Relaxed crystal structures

Ga2Al4O7 (P-3), relaxed in r2SCAN:
{"group": "P-3", "cell": {"a": 4.877, "c": 6.789}, "sites": [["Ga", "2d", "1/3", "2/3", 0.4166], ["Al", "2d", "1/3", "2/3", 0.9823], ["Al", "2c", 0, 0, 0.2429], ["O", "6g", 0.3388, -0.013, 0.155], ["O", "1b", 0, 0, 0.5]]}

Ga5Al15O26 (R-3m), relaxed in r2SCAN:
{"group": "R-3m", "cell": {"a": 5.601, "c": 55.263}, "sites": [["Ga", "3a", 0, 0, 0], ["Ga", "6c", 0, 0, 0.2323], ["Ga", "6c", 0, 0, 0.1195], ["Al", "6c", 0, 0, 0.3434], ["Al", "18h", 0.8323, 0.1677, 0.0442], ["Al", "6c", 0, 0, 0.4065], ["Al", "6c", 0, 0, 0.4683], ["Al", "9d", 0.5, 0, 0.5], ["O", "18h", 0.1608, 0.8392, 0.0212], ["O", "6c", 0, 0, 0.3103], ["O", "18h", 0.5028, 0.4972, 0.0603], ["O", "6c", 0, 0, 0.0576], ["O", "6c", 0, 0, 0.4373], ["O", "18h", 0.1608, 0.8392, 0.1464], ["O", "6c", 0, 0, 0.1827]]}

Ga3Al10O17 (R-3m), relaxed in r2SCAN:
{"group": "R-3m", "cell": {"a": 5.613, "c": 34.515}, "sites": [["Ga", "3a", 0, 0, 0], ["Ga", "6c", 0, 0, 0.1673], ["Al", "6c", 0, 0, 0.3501], ["Al", "18h", 0.8315, 0.1685, 0.0705], ["Al", "6c", 0, 0, 0.4505], ["O", "18h", 0.1598, 0.8402, 0.0341], ["O", "6c", 0, 0, 0.2971], ["O", "18h", 0.5015, 0.4985, 0.0957], ["O", "6c", 0, 0, 0.093], ["O", "3b", 0, 0, 0.5]]}

Ga3Al10O17 (P-1), relaxed in r2SCAN:
{"group": "P-1", "cell": {"a": 11.192, "b": 5.627, "c": 11.969, "alpha": 103.69, "beta": 90.16, "gamma": 119.79}, "sites": [["Ga", "1a", 0, 0, 0], ["Ga", "1d", 0.5, 0, 0], ["Ga", "2i", 0.1204, 0.4839, 0.5074], ["Ga", "2i", 0.4031, 0.6126, 0.4981], ["Al", "2i", 0.1754, 0.7012, 0.0497], ["Al", "2i", 0.6754, 0.7003, 0.0494], ["Al", "2i", 0.4524, 0.3131, 0.2111], ["Al", "2i", 0.9532, 0.3147, 0.2108], ["Al", "2i", 0.4529, 0.8092, 0.2123], ["Al", "2i", 0.9532, 0.8106, 0.2126], ["Al", "2i", 0.2052, 0.3149, 0.2117], ["Al", "2i", 0.7055, 0.3133, 0.2106], ["Al", "2i", 0.2264, 0.9061, 0.3508], ["Al", "2i", 0.7266, 0.8993, 0.3499], ["O", "2i", 0.0985, 0.9114, 0.1023], ["O", "2i", 0.5985, 0.9108, 0.1025], ["O", "2i", 0.0978, 0.3895, 0.1008], ["O", "2i", 0.5974, 0.3885, 0.1009], ["O", "2i", 0.3579, 0.9116, 0.1027], ["O", "2i", 0.8575, 0.9106, 0.1023], ["O", "2i", 0.3522, 0.4078, 0.1095], ["O", "2i", 0.8518, 0.4061, 0.109], ["O", "2i", 0.3001, 0.6955, 0.2867], ["O", "2i", 0.7998, 0.6922, 0.2858], ["O", "2i", 0.3014, 0.203, 0.2899], ["O", "2i", 0.8013, 0.2007, 0.2895], ["O", "2i", 0.0486, 0.6941, 0.2857], ["O", "2i", 0.5487, 0.6929, 0.286], ["O", "2i", 0.0482, 0.191, 0.2776], ["O", "2i", 0.5489, 0.1909, 0.2782], ["O", "2i", 0.2403, 0.9693, 0.5004]]}

Ga4Al10O17 (R-3m), relaxed in r2SCAN:
{"group": "R-3m", "cell": {"a": 5.647, "c": 34.973}, "sites": [["Ga", "3a", 0, 0, 0], ["Ga", "9d", 0.5, 0, 0.5], ["Al", "6c", 0, 0, 0.3496], ["Al", "6c", 0, 0, 0.4494], ["Al", "18h", 0.165, 0.835, 0.7361], ["O", "3b", 0, 0, 0.5], ["O", "6c", 0, 0, 0.0906], ["O", "6c", 0, 0, 0.2971], ["O", "18h", 0.1605, 0.8395, 0.0333], ["O", "18h", 0.166, 0.834, 0.2387]]}

Ga2Al10O17 (R3m), relaxed in r2SCAN:
{"group": "R3m", "cell": {"a": 5.617, "c": 34.338}, "sites": [["Ga", "3a", 0, 0, 0], ["Ga", "3a", 0, 0, 0.1782], ["Al", "3a", 0, 0, 0.3498], ["Al", "3a", 0, 0, 0.6503], ["Al", "9b", 0.8312, 0.1688, 0.0712], ["Al", "9b", 0.1669, 0.8331, 0.9292], ["Al", "3a", 0, 0, 0.4497], ["Al", "3a", 0, 0, 0.5486], ["O", "9b", 0.16, 0.84, 0.0331], ["O", "9b", 0.8391, 0.1609, 0.9648], ["O", "3a", 0, 0, 0.2959], ["O", "3a", 0, 0, 0.7027], ["O", "9b", 0.5007, 0.4993, 0.0954], ["O", "9b", 0.4958, 0.5042, 0.9021], ["O", "3a", 0, 0, 0.0925], ["O", "3a", 0, 0, 0.9062], ["O", "3a", 0, 0, 0.4995]]}

Ga3Al10O17 (Cmcm), relaxed in r2SCAN:
{"group": "Cmcm", "cell": {"a": 5.598, "b": 9.772, "c": 23}, "sites": [["Ga", "4a", 0, 0, 0], ["Ga", "4c", 0, 0.0378, 0.25], ["Ga", "4c", 0, 0.6036, 0.25], ["Al", "8f", 0, 0.1669, 0.6063], ["Al", "8f", 0, 0.3336, 0.025], ["Al", "8f", 0, 0.3336, 0.1751], ["Al", "16h", 0.2473, 0.414, 0.6055], ["O", "4c", 0, 0.3411, 0.25], ["O", "8f", 0, 0.0019, 0.1394], ["O", "8f", 0, 0.1603, 0.0506], ["O", "8f", 0, 0.3331, 0.5545], ["O", "8f", 0, 0.4969, 0.6443], ["O", "16h", 0.2404, 0.079, 0.5513], ["O", "16h", 0.249, 0.2495, 0.643]]}

Ga3Al10O17 (C2/m), relaxed in r2SCAN:
{"group": "C2/m", "cell": {"a": 9.765, "b": 5.598, "c": 11.974, "beta": 105.97}, "sites": [["Ga", "2a", 0, 0, 0], ["Ga", "4i", 0.2195, 0, 0.5061], ["Al", "4i", 0.3503, 0, 0.0495], ["Al", "8j", 0.157, 0.2524, 0.2109], ["Al", "4i", 0.9051, 0, 0.2125], ["Al", "4i", 0.4515, 0, 0.3504], ["O", "8j", 0.4556, 0.2591, 0.1024], ["O", "4i", 0.1945, 0, 0.1008], ["O", "4i", 0.7035, 0, 0.1092], ["O", "8j", 0.347, 0.2513, 0.286], ["O", "4i", 0.6013, 0, 0.2898], ["O", "4i", 0.0957, 0, 0.2778], ["O", "2d", 0, 0.5, 0.5]]}

Ga3Al10O17 (Cm), relaxed in r2SCAN:
{"group": "Cm", "cell": {"a": 9.747, "b": 5.59, "c": 12.03, "beta": 106}, "sites": [["Ga", "2a", 0, 0, 0], ["Ga", "2a", 0.2293, 0, 0.8465], ["Ga", "2a", 0.5615, 0, 0.9882], ["Al", "2a", 0.1266, 0, 0.5441], ["Al", "2a", 0.3252, 0, 0.1492], ["Al", "2a", 0.4253, 0, 0.444], ["Al", "2a", 0.681, 0, 0.702], ["Al", "2a", 0.7761, 0, 0.494], ["Al", "2a", 0.8714, 0, 0.2856], ["Al", "4b", 0.12, 0.2483, 0.2871], ["Al", "4b", 0.4318, 0.2484, 0.7008], ["O", "2a", 0.0726, 0, 0.3867], ["O", "2a", 0.1757, 0, 0.2092], ["O", "2a", 0.2675, 0, 0.0008], ["O", "2a", 0.3809, 0, 0.7802], ["O", "2a", 0.4788, 0, 0.6007], ["O", "2a", 0.5865, 0, 0.3981], ["O", "2a", 0.6804, 0, 0.2184], ["O", "2a", 0.8718, 0, 0.7693], ["O", "2a", 0.9658, 0, 0.5901], ["O", "4b", 0.1206, 0.2569, 0.7755], ["O", "4b", 0.232, 0.2642, 0.5917], ["O", "4b", 0.3199, 0.2645, 0.3964], ["O", "4b", 0.4296, 0.2504, 0.2129]]}
